Relaxed surfaces of Zr6C2O (Pnnm)

Miller indices refer to the conventional cell with roughly a = 5.4 Å, b = 5.7 Å, c = 9.9 Å. A slab's termination, or an adsorbate's site, needn't be the most stable one. Unless it was free, the lattice is the bulk crystal's, which may come from another functional.

A (100) slab (8 C, 4 O and 24 Zr atoms), relaxed in RPBE:
36
Lattice="5.7242 0 0 0 9.9703 0 0 0 25.7897" pbc="T T F"
Zr 4.878 0 7.72
Zr 1.775 1.551 7.743
Zr 1.775 8.419 7.743
O 2.874 0 8.95
C 5.688 1.699 8.895
C 5.688 8.272 8.895
Zr 3.789 1.644 10.193
Zr 3.789 8.327 10.193
Zr 0.969 0 10.308
Zr 1.019 3.277 10.256
Zr 3.743 4.985 10.261
Zr 1.019 6.694 10.256
C 2.918 3.347 11.541
O 5.711 4.985 11.51
C 2.918 6.623 11.541
Zr 1.936 4.985 12.82
Zr 1.947 1.67 12.926
Zr 4.809 3.315 12.863
Zr 4.809 6.655 12.863
Zr 1.947 8.301 12.926
Zr 4.798 0 12.97
C 0.056 1.638 14.249
C 0.056 8.332 14.249
O 2.849 0 14.28
Zr 0.881 0 15.529
Zr 3.881 1.708 15.534
Zr 3.831 4.985 15.481
Zr 3.881 8.262 15.534
Zr 0.927 3.342 15.597
Zr 0.927 6.629 15.597
O 0.012 4.985 16.84
C 2.826 3.287 16.895
C 2.826 6.684 16.895
Zr 4.637 3.434 18.047
Zr 4.637 6.536 18.047
Zr 2.016 4.985 18.07

A (100) slab with H added as an adsorbate (16 C, 1 H, 8 O and 48 Zr atoms), relaxed in RPBE with the first 42 atoms held:
73
Lattice="-11.4484 0 0 -5.7242 -9.9703 0 0 0 25.7897" pbc="T T F"
Zr -15.398 -8.419 6.493
Zr -9.673 -8.419 6.493
Zr -9.673 -1.551 6.493
Zr -3.949 -1.551 6.493
Zr -6.57 0 6.47
Zr -0.846 0 6.47
C -11.485 -8.272 7.645
C -5.76 -8.272 7.645
C -11.485 -1.699 7.645
C -5.76 -1.699 7.645
O -8.574 0 7.7
O -2.85 0 7.7
Zr -13.384 -8.327 8.943
Zr -7.66 -8.327 8.943
Zr -7.66 -1.644 8.943
Zr -1.936 -1.644 8.943
Zr -10.43 -6.694 9.006
Zr -4.706 -6.694 9.006
Zr -13.43 -4.985 9.011
Zr -7.705 -4.985 9.011
Zr -10.43 -3.277 9.006
Zr -4.706 -3.277 9.006
Zr -10.48 0 9.058
Zr -4.755 0 9.058
C -14.255 -6.623 10.291
C -8.531 -6.623 10.291
O -11.462 -4.985 10.26
O -5.738 -4.985 10.26
C -8.531 -3.347 10.291
C -2.806 -3.347 10.291
Zr -12.364 -6.655 11.613
Zr -6.64 -6.655 11.613
Zr -9.513 -4.985 11.57
Zr -3.788 -4.985 11.57
Zr -12.364 -3.315 11.613
Zr -6.64 -3.315 11.613
Zr -15.226 -8.301 11.676
Zr -9.502 -8.301 11.676
Zr -9.502 -1.67 11.676
Zr -3.778 -1.67 11.676
Zr -6.65 0 11.72
Zr -0.926 0 11.72
C -11.392 -8.333 12.994
C -5.678 -8.337 12.997
C -11.402 -1.634 12.997
C -5.668 -1.637 12.994
O -8.604 0 13.043
O -2.859 0 13.044
Zr -13.344 -5 14.232
Zr -7.62 -4.971 14.232
Zr -10.545 0 14.244
Zr -13.291 -8.267 14.284
Zr -7.583 -8.253 14.299
Zr -10.516 -6.633 14.348
Zr -4.792 -3.337 14.348
Zr -7.567 -1.703 14.284
Zr -1.858 -1.717 14.299
Zr -4.861 0 14.286
Zr -4.807 -6.632 14.354
Zr -10.532 -3.338 14.354
H -1.043 0 15.201
C -14.353 -6.696 15.644
C -8.614 -6.666 15.645
O -11.442 -5.005 15.583
O -5.718 -4.966 15.583
C -8.629 -3.274 15.644
C -2.89 -3.305 15.645
Zr -12.538 -6.565 16.795
Zr -6.813 -6.473 16.817
Zr -9.439 -4.972 16.819
Zr -3.715 -4.998 16.819
Zr -12.537 -3.497 16.817
Zr -6.813 -3.405 16.795

A (100) slab with H added as an adsorbate (16 C, 1 H, 8 O and 48 Zr atoms), relaxed in RPBE with the first 42 atoms held:
73
Lattice="-11.4484 0 0 -5.7242 -9.9703 0 0 0 25.7897" pbc="T T F"
Zr -15.398 -8.419 6.493
Zr -9.673 -8.419 6.493
Zr -9.673 -1.551 6.493
Zr -3.949 -1.551 6.493
Zr -6.57 0 6.47
Zr -0.846 0 6.47
C -11.485 -8.272 7.645
C -5.76 -8.272 7.645
C -11.485 -1.699 7.645
C -5.76 -1.699 7.645
O -8.574 0 7.7
O -2.85 0 7.7
Zr -13.384 -8.327 8.943
Zr -7.66 -8.327 8.943
Zr -7.66 -1.644 8.943
Zr -1.936 -1.644 8.943
Zr -10.43 -6.694 9.006
Zr -4.706 -6.694 9.006
Zr -13.43 -4.985 9.011
Zr -7.705 -4.985 9.011
Zr -10.43 -3.277 9.006
Zr -4.706 -3.277 9.006
Zr -10.48 0 9.058
Zr -4.755 0 9.058
C -14.255 -6.623 10.291
C -8.531 -6.623 10.291
O -11.462 -4.985 10.26
O -5.738 -4.985 10.26
C -8.531 -3.347 10.291
C -2.806 -3.347 10.291
Zr -12.364 -6.655 11.613
Zr -6.64 -6.655 11.613
Zr -9.513 -4.985 11.57
Zr -3.788 -4.985 11.57
Zr -12.364 -3.315 11.613
Zr -6.64 -3.315 11.613
Zr -15.226 -8.301 11.676
Zr -9.502 -8.301 11.676
Zr -9.502 -1.67 11.676
Zr -3.778 -1.67 11.676
Zr -6.65 0 11.72
Zr -0.926 0 11.72
O -8.596 0 12.923
C -11.413 -8.322 13.012
C -5.669 -8.332 12.997
C -11.393 -1.638 12.997
C -5.689 -1.648 13.012
O -2.874 0 13.035
Zr -13.34 -4.992 14.232
Zr -7.616 -4.979 14.232
Zr -13.323 -8.323 14.33
Zr -7.559 -8.258 14.277
Zr -4.783 -6.629 14.341
Zr -10.507 -3.341 14.341
Zr -1.835 -1.712 14.277
Zr -7.599 -1.648 14.33
Zr -10.523 0 14.28
Zr -4.823 0 14.257
Zr -10.524 -6.635 14.351
Zr -4.799 -3.335 14.352
H -8.599 0 15.38
C -8.613 -6.676 15.633
O -11.436 -4.975 15.582
O -5.711 -4.996 15.582
C -2.889 -3.294 15.633
C -14.336 -6.666 15.655
C -8.612 -3.305 15.655
Zr -6.802 -6.551 16.792
Zr -12.525 -6.497 16.811
Zr -9.431 -4.995 16.824
Zr -3.707 -4.976 16.824
Zr -6.8 -3.473 16.81
Zr -12.527 -3.419 16.792
